Relaxed structures from a DFT study of Rh on Mo's site at the top of the slip by 1/2[1-11] on (110) in Mo (Im-3m)

They can include metastable forms and reference structures, such as a clean host or a free molecule. Learned potentials proposed many of the starting structures, and made any amorphous part.

A guest at one site (Mo119Rh), relaxed in r2SCAN with the slip held:
120
Lattice="7.2765 -5.1453 0 1.8191 10.2905 0 0.4548 -1.2863 22.4573" pbc="T T T"
Mo 5.457 -3.859 1.028
Mo 1.819 -1.286 1.028
Mo 4.549 -1.286 1.026
Mo 7.276 -1.287 1.028
Mo 0.91 1.286 1.029
Mo 3.638 1.286 1.029
Mo 6.367 1.287 1.026
Mo 2.729 3.86 1.025
Mo 5.458 3.859 1.031
Mo 8.186 3.859 1.026
Mo 1.819 6.431 1.03
Mo 4.548 6.432 1.028
Mo 7.279 -5.144 3.258
Mo 3.639 -2.573 3.258
Mo 6.364 -2.571 3.259
Mo 2.733 -0.001 3.259
Mo 5.457 -0.001 3.259
Mo 8.186 0 3.254
Mo 1.817 2.572 3.259
Mo 4.548 2.572 3.254
Mo 7.277 2.573 3.26
Mo 3.636 5.144 3.26
Mo 6.367 5.146 3.254
Mo 2.729 7.719 3.254
Mo 5.457 -3.855 5.492
Mo 1.821 -1.291 5.493
Mo 4.548 -1.285 5.509
Mo 7.274 -1.283 5.492
Mo 0.911 1.287 5.488
Mo 3.637 1.281 5.492
Mo 6.366 1.288 5.485
Mo 2.732 3.864 5.477
Mo 5.457 3.858 5.491
Mo 8.184 3.855 5.476
Mo 1.818 6.432 5.492
Mo 4.549 6.431 5.485
Mo 7.258 -5.163 7.696
Mo 3.642 -2.577 7.72
Mo 6.395 -2.592 7.731
Mo 2.702 0.018 7.732
Mo 5.456 0.005 7.72
Mo 8.182 -0.004 7.714
Mo 1.837 2.59 7.697
Mo 4.544 2.569 7.71
Mo 7.278 2.573 7.714
Mo 3.638 5.146 7.712
Mo 6.369 5.149 7.709
Mo 2.731 7.722 7.714
Rh 0.908 1.286 9.821
Mo 4.552 -1.281 9.899
Mo 6.41 1.323 9.938
Mo 2.676 3.783 9.925
Mo 5.455 3.859 9.914
Mo 8.238 3.939 9.926
Mo 1.819 6.431 9.937
Mo 4.508 6.399 9.937
Mo 5.419 -3.846 9.964
Mo 1.841 -1.33 9.954
Mo 7.254 -1.25 9.956
Mo 3.674 1.267 9.967
Mo 6.826 -3.831 12.268
Mo 5.922 -1.324 12.345
Mo 3.176 -1.247 12.337
Mo 2.264 1.262 12.264
Mo 4.092 3.855 12.337
Mo 6.825 3.856 12.339
Mo 5.007 1.298 12.367
Mo 7.723 1.264 12.371
Mo 1.387 3.891 12.383
Mo 5.909 6.417 12.37
Mo 3.192 6.455 12.367
Mo 2.251 8.975 12.384
Mo 7.736 -2.585 14.543
Mo 1.359 0.011 14.541
Mo 5.008 -2.576 14.558
Mo 4.085 0.005 14.558
Mo 6.82 0.001 14.585
Mo 3.185 2.574 14.566
Mo 5.909 2.576 14.574
Mo 8.637 2.574 14.579
Mo 2.28 5.143 14.58
Mo 5.005 5.142 14.572
Mo 7.731 5.144 14.569
Mo 4.096 7.718 14.584
Mo 6.825 -3.858 16.785
Mo 3.184 -1.281 16.786
Mo 5.91 -1.29 16.787
Mo 2.271 1.285 16.786
Mo 5.001 1.287 16.795
Mo 7.73 1.284 16.796
Mo 1.365 3.858 16.793
Mo 4.092 3.857 16.795
Mo 6.823 3.86 16.794
Mo 3.186 6.434 16.794
Mo 5.912 6.43 16.795
Mo 2.274 9.005 16.795
Mo 5.004 -2.571 19.023
Mo 7.73 -2.574 19.024
Mo 1.365 0.002 19.023
Mo 4.091 -0.001 19.024
Mo 6.823 -0.001 19.023
Mo 3.183 2.573 19.023
Mo 5.911 2.571 19.025
Mo 8.642 2.574 19.025
Mo 2.273 5.144 19.027
Mo 5.004 5.147 19.025
Mo 7.732 5.146 19.024
Mo 4.092 7.717 19.024
Mo 6.823 -3.858 21.253
Mo 3.183 -1.285 21.253
Mo 5.911 -1.287 21.254
Mo 2.274 1.286 21.254
Mo 5.003 1.286 21.251
Mo 7.73 1.285 21.256
Mo 1.364 3.86 21.252
Mo 4.093 3.858 21.256
Mo 6.821 3.86 21.254
Mo 3.185 6.433 21.254
Mo 5.912 6.431 21.253
Mo 2.274 9.004 21.253

A guest at one site (Mo119Rh), relaxed in r2SCAN with the slip held:
120
Lattice="7.2765 -5.1453 0 1.8191 10.2905 0 0.4548 -1.2863 22.4573" pbc="T T T"
Mo 5.455 -3.858 1.031
Mo 1.821 -1.288 1.03
Mo 4.548 -1.287 1.028
Mo 7.276 -1.287 1.024
Mo 0.907 1.285 1.03
Mo 3.638 1.285 1.024
Mo 6.367 1.288 1.03
Mo 2.728 3.858 1.029
Mo 5.457 3.86 1.025
Mo 8.188 3.861 1.03
Mo 1.82 6.432 1.026
Mo 4.548 6.433 1.027
Mo 1.821 2.575 3.245
Mo 7.274 2.571 3.245
Mo 7.277 -5.146 3.259
Mo 3.639 -2.573 3.28
Mo 6.364 -2.571 3.256
Mo 2.729 -0.001 3.255
Mo 5.457 0 3.253
Mo 8.185 0 3.26
Mo 4.548 2.573 3.26
Mo 3.639 5.145 3.253
Mo 6.367 5.147 3.254
Mo 2.733 7.716 3.255
Mo 5.483 -3.881 5.518
Mo 1.794 -1.265 5.517
Mo 4.545 -1.286 5.487
Mo 7.274 -1.289 5.482
Mo 0.919 1.306 5.46
Mo 3.635 1.285 5.483
Mo 6.365 1.284 5.485
Mo 8.177 3.841 5.459
Mo 2.73 3.862 5.485
Mo 5.46 3.86 5.484
Mo 1.821 6.434 5.482
Mo 4.551 6.431 5.487
Rh 7.277 -5.145 7.729
Mo 3.638 -2.574 7.699
Mo 6.348 -2.539 7.706
Mo 2.759 0.003 7.717
Mo 5.473 0.017 7.705
Mo 8.186 0 7.703
Mo 1.787 2.535 7.7
Mo 4.548 2.573 7.703
Mo 7.307 2.61 7.701
Mo 3.622 5.127 7.704
Mo 6.337 5.143 7.719
Mo 2.748 7.686 7.705
Mo 5.494 -3.895 9.857
Mo 1.782 -1.252 9.857
Mo 4.527 -1.291 9.941
Mo 7.279 -1.28 9.93
Mo 3.634 1.284 9.924
Mo 6.355 1.279 9.918
Mo 2.741 3.868 9.921
Mo 5.46 3.859 9.927
Mo 1.819 6.428 9.927
Mo 4.569 6.434 9.941
Mo 0.91 1.361 9.964
Mo 8.185 3.786 9.964
Mo 6.825 -3.855 12.325
Mo 3.174 -1.303 12.328
Mo 7.729 1.295 12.344
Mo 1.366 3.849 12.348
Mo 5.923 6.451 12.328
Mo 2.269 9 12.326
Mo 5.919 -1.271 12.362
Mo 2.283 1.274 12.374
Mo 4.997 1.282 12.357
Mo 4.098 3.863 12.36
Mo 6.813 3.871 12.376
Mo 3.179 6.416 12.361
Mo 5.002 -2.574 14.565
Mo 7.732 -2.573 14.574
Mo 1.365 -0.001 14.568
Mo 4.096 -0.002 14.577
Mo 6.825 -0.001 14.573
Mo 3.184 2.572 14.577
Mo 5.913 2.571 14.577
Mo 8.642 2.574 14.574
Mo 2.27 5.147 14.573
Mo 4.998 5.147 14.578
Mo 7.731 5.147 14.569
Mo 4.093 7.719 14.565
Mo 6.821 -3.859 16.794
Mo 3.183 -1.287 16.792
Mo 5.913 -1.286 16.796
Mo 2.274 1.285 16.795
Mo 5.003 1.286 16.796
Mo 7.732 1.287 16.797
Mo 1.364 3.857 16.797
Mo 4.094 3.859 16.797
Mo 6.821 3.86 16.794
Mo 3.182 6.432 16.797
Mo 5.913 6.433 16.792
Mo 2.275 9.004 16.794
Mo 5.001 -2.572 19.027
Mo 7.731 -2.573 19.025
Mo 1.364 -0.001 19.026
Mo 4.093 0 19.025
Mo 6.822 0 19.026
Mo 3.183 2.573 19.027
Mo 5.912 2.573 19.029
Mo 8.64 2.573 19.026
Mo 2.275 5.146 19.027
Mo 5.003 5.145 19.026
Mo 7.731 5.146 19.025
Mo 4.094 7.718 19.026
Mo 6.822 -3.86 21.256
Mo 3.183 -1.286 21.257
Mo 5.912 -1.287 21.254
Mo 2.275 1.288 21.252
Mo 5.003 1.286 21.255
Mo 7.731 1.285 21.254
Mo 1.364 3.859 21.255
Mo 4.093 3.859 21.256
Mo 6.822 3.859 21.255
Mo 3.183 6.432 21.255
Mo 5.912 6.432 21.255
Mo 2.274 9.005 21.255

A guest at one site (Mo119Rh), relaxed in r2SCAN with the slip held:
120
Lattice="7.2765 -5.1453 0 1.8191 10.2905 0 0.4548 -1.2863 22.4573" pbc="T T T"
Mo 5.457 -3.859 1.028
Mo 1.821 -1.286 1.028
Mo 7.274 -1.287 1.028
Mo 0.91 1.287 1.03
Mo 3.638 1.285 1.027
Mo 6.367 1.285 1.025
Mo 2.732 3.862 1.018
Mo 5.457 3.859 1.032
Mo 8.184 3.857 1.018
Mo 1.819 6.432 1.032
Mo 4.548 6.433 1.025
Mo 4.548 -1.286 1.054
Mo 7.262 -5.166 3.228
Mo 1.831 2.592 3.227
Mo 3.64 -2.571 3.254
Mo 6.397 -2.593 3.287
Mo 2.7 0.021 3.287
Mo 5.456 -0.001 3.254
Mo 8.185 -0.003 3.254
Mo 4.546 2.57 3.254
Mo 7.273 2.57 3.256
Mo 3.64 5.148 3.256
Mo 6.369 5.148 3.254
Mo 2.731 7.721 3.254
Mo 5.422 -3.857 5.489
Mo 1.833 -1.321 5.482
Mo 4.548 -1.286 5.48
Mo 7.261 -1.253 5.483
Rh 0.911 1.286 5.482
Mo 3.672 1.284 5.487
Mo 6.383 1.307 5.482
Mo 2.701 3.822 5.48
Mo 5.457 3.858 5.485
Mo 8.214 3.897 5.481
Mo 1.819 6.431 5.483
Mo 4.532 6.412 5.482
Mo 7.273 -5.165 7.742
Mo 3.642 -2.573 7.705
Mo 6.398 -2.596 7.664
Mo 2.698 0.023 7.664
Mo 5.453 0.001 7.705
Mo 8.189 -0.005 7.705
Mo 1.824 2.593 7.741
Mo 4.546 2.571 7.7
Mo 7.276 2.572 7.703
Mo 3.638 5.146 7.703
Mo 6.368 5.146 7.701
Mo 2.727 7.723 7.705
Mo 5.462 -3.862 9.925
Mo 1.832 -1.292 9.928
Mo 4.548 -1.286 9.879
Mo 7.261 -1.282 9.927
Mo 0.911 1.284 9.917
Mo 3.634 1.287 9.927
Mo 6.367 1.287 9.923
Mo 2.739 3.858 9.942
Mo 5.456 3.858 9.916
Mo 8.174 3.865 9.941
Mo 1.819 6.431 9.917
Mo 4.55 6.432 9.925
Mo 6.819 -3.86 12.348
Mo 3.189 -1.281 12.344
Mo 5.906 -1.29 12.345
Mo 2.276 1.289 12.35
Mo 5.006 1.286 12.353
Mo 7.733 1.282 12.351
Mo 1.359 3.853 12.362
Mo 4.091 3.862 12.352
Mo 6.825 3.854 12.35
Mo 3.182 6.436 12.351
Mo 5.908 6.432 12.355
Mo 2.279 9.008 12.363
Mo 5.003 -2.572 14.572
Mo 7.729 -2.575 14.574
Mo 1.366 0.002 14.572
Mo 4.093 0 14.572
Mo 6.821 0 14.575
Mo 3.185 2.573 14.576
Mo 5.913 2.573 14.572
Mo 8.64 2.573 14.576
Mo 2.274 5.144 14.574
Mo 5.003 5.146 14.573
Mo 7.73 5.146 14.574
Mo 4.093 7.717 14.575
Mo 6.821 -3.859 16.795
Mo 3.184 -1.286 16.795
Mo 5.911 -1.286 16.796
Mo 2.274 1.286 16.797
Mo 5.004 1.285 16.797
Mo 7.732 1.286 16.795
Mo 1.364 3.859 16.797
Mo 4.093 3.859 16.795
Mo 6.821 3.86 16.797
Mo 3.184 6.432 16.797
Mo 5.912 6.432 16.796
Mo 2.274 9.004 16.796
Mo 5.003 -2.572 19.028
Mo 7.732 -2.573 19.029
Mo 1.365 0 19.028
Mo 4.092 -0.001 19.029
Mo 6.822 0 19.028
Mo 3.184 2.573 19.025
Mo 5.912 2.573 19.028
Mo 8.64 2.573 19.026
Mo 2.274 5.145 19.028
Mo 5.003 5.146 19.029
Mo 7.732 5.145 19.028
Mo 4.092 7.717 19.028
Mo 6.82 -3.857 21.259
Mo 3.187 -1.288 21.259
Mo 5.912 -1.288 21.257
Mo 2.272 1.285 21.258
Mo 5.002 1.286 21.253
Mo 7.731 1.286 21.257
Mo 1.364 3.859 21.253
Mo 4.093 3.858 21.257
Mo 6.823 3.86 21.253
Mo 3.184 6.433 21.253
Mo 5.912 6.432 21.256
Mo 2.275 9.005 21.257

A guest at one site (Mo119Rh), relaxed in r2SCAN with the slip held:
120
Lattice="7.2765 -5.1453 0 1.8191 10.2905 0 0.4548 -1.2863 22.4573" pbc="T T T"
Mo 4.547 -1.288 1.026
Mo 7.275 -1.29 1.028
Mo 0.925 1.305 0.998
Mo 3.635 1.284 1.028
Mo 6.364 1.284 1.028
Mo 8.173 3.84 0.998
Mo 2.731 3.862 1.028
Mo 5.46 3.861 1.028
Mo 1.82 6.435 1.028
Mo 4.549 6.434 1.026
Mo 5.487 -3.881 1.063
Mo 1.789 -1.265 1.063
Rh 7.273 -5.145 3.248
Mo 3.639 -2.574 3.253
Mo 6.354 -2.54 3.253
Mo 2.768 -0.004 3.252
Mo 5.474 0.023 3.254
Mo 8.186 0.001 3.253
Mo 1.79 2.53 3.254
Mo 4.548 2.573 3.254
Mo 7.305 2.614 3.254
Mo 3.622 5.122 3.254
Mo 6.329 5.149 3.252
Mo 2.743 7.686 3.254
Mo 5.486 -3.88 5.445
Mo 1.79 -1.266 5.445
Mo 4.547 -1.289 5.481
Mo 7.275 -1.29 5.481
Mo 0.921 1.305 5.513
Mo 3.636 1.284 5.481
Mo 6.366 1.284 5.481
Mo 8.175 3.841 5.512
Mo 2.73 3.861 5.481
Mo 5.46 3.861 5.481
Mo 1.82 6.435 5.481
Mo 4.548 6.433 5.482
Mo 7.277 -5.146 7.698
Mo 3.638 -2.572 7.673
Mo 6.364 -2.572 7.704
Mo 2.731 -0.003 7.704
Mo 5.458 -0.002 7.702
Mo 8.186 0 7.7
Mo 1.824 2.575 7.712
Mo 4.548 2.572 7.699
Mo 7.272 2.57 7.714
Mo 3.638 5.147 7.702
Mo 6.364 5.148 7.703
Mo 2.732 7.717 7.704
Mo 5.454 -3.857 9.918
Mo 1.821 -1.288 9.919
Mo 4.546 -1.289 9.926
Mo 7.279 -1.288 9.926
Mo 0.906 1.283 9.921
Mo 3.64 1.282 9.926
Mo 6.368 1.288 9.921
Mo 2.726 3.858 9.921
Mo 5.456 3.863 9.927
Mo 8.19 3.861 9.919
Mo 1.819 6.436 9.927
Mo 4.55 6.432 9.924
Mo 6.822 -3.854 12.353
Mo 3.182 -1.283 12.355
Mo 5.909 -1.286 12.352
Mo 2.272 1.287 12.356
Mo 5.002 1.285 12.352
Mo 7.731 1.283 12.353
Mo 1.367 3.859 12.352
Mo 4.094 3.858 12.354
Mo 6.821 3.86 12.355
Mo 3.187 6.432 12.354
Mo 5.912 6.43 12.354
Mo 2.274 9.001 12.352
Mo 5.001 -2.573 14.576
Mo 7.73 -2.572 14.575
Mo 1.363 0 14.574
Mo 4.094 0 14.576
Mo 6.822 0 14.573
Mo 3.183 2.572 14.574
Mo 5.913 2.573 14.577
Mo 8.641 2.572 14.574
Mo 2.275 5.145 14.576
Mo 5.004 5.145 14.576
Mo 7.732 5.146 14.574
Mo 4.093 7.718 14.576
Mo 6.822 -3.859 16.799
Mo 3.182 -1.286 16.799
Mo 5.911 -1.286 16.798
Mo 2.274 1.287 16.796
Mo 5.003 1.285 16.797
Mo 7.732 1.286 16.797
Mo 1.364 3.859 16.797
Mo 4.094 3.86 16.799
Mo 6.823 3.858 16.798
Mo 3.183 6.432 16.798
Mo 5.913 6.432 16.798
Mo 2.274 9.004 16.798
Mo 5.003 -2.573 19.029
Mo 7.73 -2.573 19.026
Mo 1.363 -0.002 19.031
Mo 4.093 -0.001 19.026
Mo 6.822 0.001 19.03
Mo 3.183 2.572 19.03
Mo 5.912 2.574 19.026
Mo 8.642 2.575 19.03
Mo 2.275 5.146 19.027
Mo 5.003 5.146 19.029
Mo 7.729 5.147 19.032
Mo 4.096 7.716 19.031
Mo 2.276 1.289 21.245
Mo 7.729 1.283 21.245
Mo 6.82 -3.859 21.255
Mo 3.185 -1.288 21.256
Mo 5.912 -1.287 21.256
Mo 5.002 1.287 21.26
Mo 1.364 3.859 21.26
Mo 4.093 3.86 21.256
Mo 6.821 3.86 21.255
Mo 3.186 6.431 21.255
Mo 5.912 6.432 21.283
Mo 2.274 9.004 21.259

A guest at one site (Mo119Rh), relaxed in r2SCAN with the slip held:
120
Lattice="7.2765 -5.1453 0 1.8191 10.2905 0 0.4548 -1.2863 22.4573" pbc="T T T"
Mo 5.418 -3.855 1.026
Mo 1.833 -1.318 1.026
Mo 4.548 -1.286 1.026
Mo 7.262 -1.255 1.026
Rh 0.911 1.287 1.025
Mo 3.677 1.283 1.024
Mo 6.383 1.308 1.026
Mo 2.701 3.818 1.025
Mo 5.456 3.858 1.025
Mo 8.215 3.9 1.025
Mo 1.819 6.431 1.025
Mo 4.533 6.411 1.025
Mo 6.398 -2.594 3.217
Mo 2.698 0.021 3.217
Mo 7.262 -5.164 3.28
Mo 3.638 -2.569 3.252
Mo 5.457 -0.003 3.252
Mo 8.186 -0.003 3.251
Mo 1.832 2.591 3.279
Mo 4.545 2.57 3.251
Mo 7.275 2.569 3.25
Mo 3.64 5.148 3.251
Mo 6.37 5.148 3.251
Mo 2.73 7.721 3.25
Mo 5.456 -3.856 5.48
Mo 1.82 -1.286 5.481
Mo 4.548 -1.287 5.455
Mo 7.275 -1.286 5.481
Mo 0.91 1.287 5.479
Mo 3.64 1.284 5.48
Mo 6.366 1.285 5.482
Mo 2.732 3.862 5.491
Mo 5.458 3.859 5.476
Mo 8.183 3.856 5.491
Mo 1.819 6.431 5.478
Mo 4.549 6.433 5.482
Mo 7.278 -5.144 7.701
Mo 3.638 -2.57 7.703
Mo 6.365 -2.571 7.7
Mo 2.731 -0.002 7.699
Mo 5.457 -0.001 7.703
Mo 8.186 -0.001 7.704
Mo 1.819 2.571 7.701
Mo 4.547 2.572 7.704
Mo 7.277 2.574 7.702
Mo 3.639 5.145 7.702
Mo 6.368 5.146 7.705
Mo 2.728 7.718 7.704
Mo 5.457 -3.857 9.922
Mo 1.819 -1.286 9.923
Mo 4.548 -1.287 9.924
Mo 7.277 -1.286 9.924
Mo 0.909 1.285 9.924
Mo 3.638 1.286 9.923
Mo 6.366 1.287 9.921
Mo 2.73 3.858 9.927
Mo 5.459 3.86 9.925
Mo 8.185 3.858 9.928
Mo 1.819 6.432 9.923
Mo 4.547 6.432 9.923
Mo 6.822 -3.859 12.356
Mo 3.183 -1.287 12.354
Mo 5.913 -1.285 12.355
Mo 2.273 1.288 12.355
Mo 5.003 1.287 12.354
Mo 7.733 1.286 12.353
Mo 1.362 3.86 12.357
Mo 4.092 3.858 12.354
Mo 6.821 3.858 12.358
Mo 3.184 6.43 12.357
Mo 5.913 6.429 12.353
Mo 2.274 9.005 12.356
Mo 5.002 -2.572 14.577
Mo 7.731 -2.573 14.578
Mo 1.365 0 14.576
Mo 4.092 0 14.577
Mo 6.82 0.001 14.578
Mo 3.184 2.573 14.575
Mo 5.913 2.573 14.575
Mo 8.641 2.572 14.576
Mo 2.275 5.146 14.575
Mo 5.003 5.145 14.578
Mo 7.731 5.146 14.577
Mo 4.094 7.718 14.576
Mo 6.82 -3.858 16.802
Mo 3.185 -1.287 16.802
Mo 5.912 -1.288 16.799
Mo 2.272 1.285 16.801
Mo 5.002 1.286 16.797
Mo 7.732 1.287 16.799
Mo 1.363 3.859 16.797
Mo 4.093 3.858 16.8
Mo 6.822 3.86 16.797
Mo 3.185 6.432 16.798
Mo 5.912 6.433 16.799
Mo 2.275 9.006 16.8
Mo 7.729 -2.572 19.027
Mo 1.365 0 19.033
Mo 4.095 -0.003 19.028
Mo 6.822 0.001 19.028
Mo 3.184 2.575 19.018
Mo 5.912 2.572 19.033
Mo 8.64 2.571 19.019
Mo 2.274 5.145 19.032
Mo 5.002 5.145 19.029
Mo 7.73 5.148 19.028
Mo 4.095 7.717 19.028
Mo 5.003 -2.573 19.055
Mo 2.289 1.305 21.224
Mo 2.258 8.984 21.225
Mo 6.852 -3.88 21.291
Mo 3.154 -1.265 21.29
Mo 5.912 -1.289 21.254
Mo 4.999 1.284 21.255
Mo 7.728 1.282 21.256
Mo 1.363 3.855 21.256
Mo 4.095 3.863 21.256
Mo 6.825 3.862 21.256
Mo 3.185 6.435 21.256
Mo 5.913 6.434 21.255
